Relaxed surfaces of CuAlS2 (I-42d)

Miller indices refer to the conventional cell with roughly a = 5.3 Å, c = 10.4 Å. A slab's termination, or an adsorbate's site, needn't be the most stable one. Unless it was free, the lattice is the bulk crystal's, which may come from another functional.

A (101) slab (6 Al, 6 Cu and 12 S atoms), relaxed in r2SCAN+rVV10 with the first 8 atoms held:
24
Lattice="5.2766 0 0 -2.6383 5.8524 0 0 0 27.6531" pbc="T T F"
Cu 2.638 3.474 11.78
S 1.288 1.713 12.369
Cu 0 5.805 12.958
S -1.319 4.031 13.574
Al 0 2.284 14.135
S 3.989 0.524 14.724
Al 2.638 4.616 15.313
S 1.319 2.87 15.873
S 0.981 4.014 7.381
Cu 2.551 5.324 7.92
Cu 2.345 2.751 8.603
S 1.419 0.636 8.892
Al 0.087 4.642 9.317
S -1.246 2.922 10.032
Al 0.001 1.119 10.61
S 1.308 5.241 11.159
Cu 2.625 1.082 16.527
S -1.362 5.161 17.09
Cu 0.091 3.465 17.734
S 4.04 1.65 18.226
Al 2.651 5.69 18.923
Al 2.235 2.064 19.437
S 1.3 4.038 19.589
S 1.317 0.485 20.576

A (211) slab (10 Al, 10 Cu and 20 S atoms), relaxed in r2SCAN+rVV10 with the first 16 atoms held:
40
Lattice="6.4196 0 0 -0.086 9.8432 0 0 0 25.375" pbc="T T F"
Al 1.041 2.102 10.523
S 5.327 2.797 10.783
Al 6.334 8.429 11.098
S 4.2 9.106 11.4
Cu 5.292 4.912 11.674
S 3.132 5.623 11.989
Cu 4.251 1.395 12.249
S 2.091 2.123 12.523
Al 3.124 7.722 12.824
S 0.99 8.416 13.085
Al 2.083 4.205 13.4
S 6.368 4.882 13.701
Cu 1.041 0.688 13.975
S 5.301 1.399 14.291
Cu 6.334 7.015 14.551
S 4.174 7.742 14.825
S 5.104 4.322 7.293
S 4.107 0.779 7.532
Cu 0.65 3.845 7.939
S 3.006 7.172 8.25
Cu 5.923 0.271 8.479
Al 4.356 2.638 8.665
Al 4.731 6.01 8.716
S 2.276 3.478 9.235
Cu 3.422 9.198 9.224
S 1.113 9.816 9.747
Cu 2.271 5.743 9.825
S -0.029 6.351 10.195
Al 5.319 3.47 15.163
S 3.194 4.248 15.362
Al 4.209 9.818 15.755
S 2.159 0.686 16.043
Cu 1.755 2.87 16.34
Cu 3.428 6.283 16.506
S 1.1 6.913 16.6
Al 0.616 9.045 16.822
S 6.239 3.523 17.196
Al 5.818 5.704 17.525
S 5.246 9.824 17.693
S 4.14 6.332 18.611
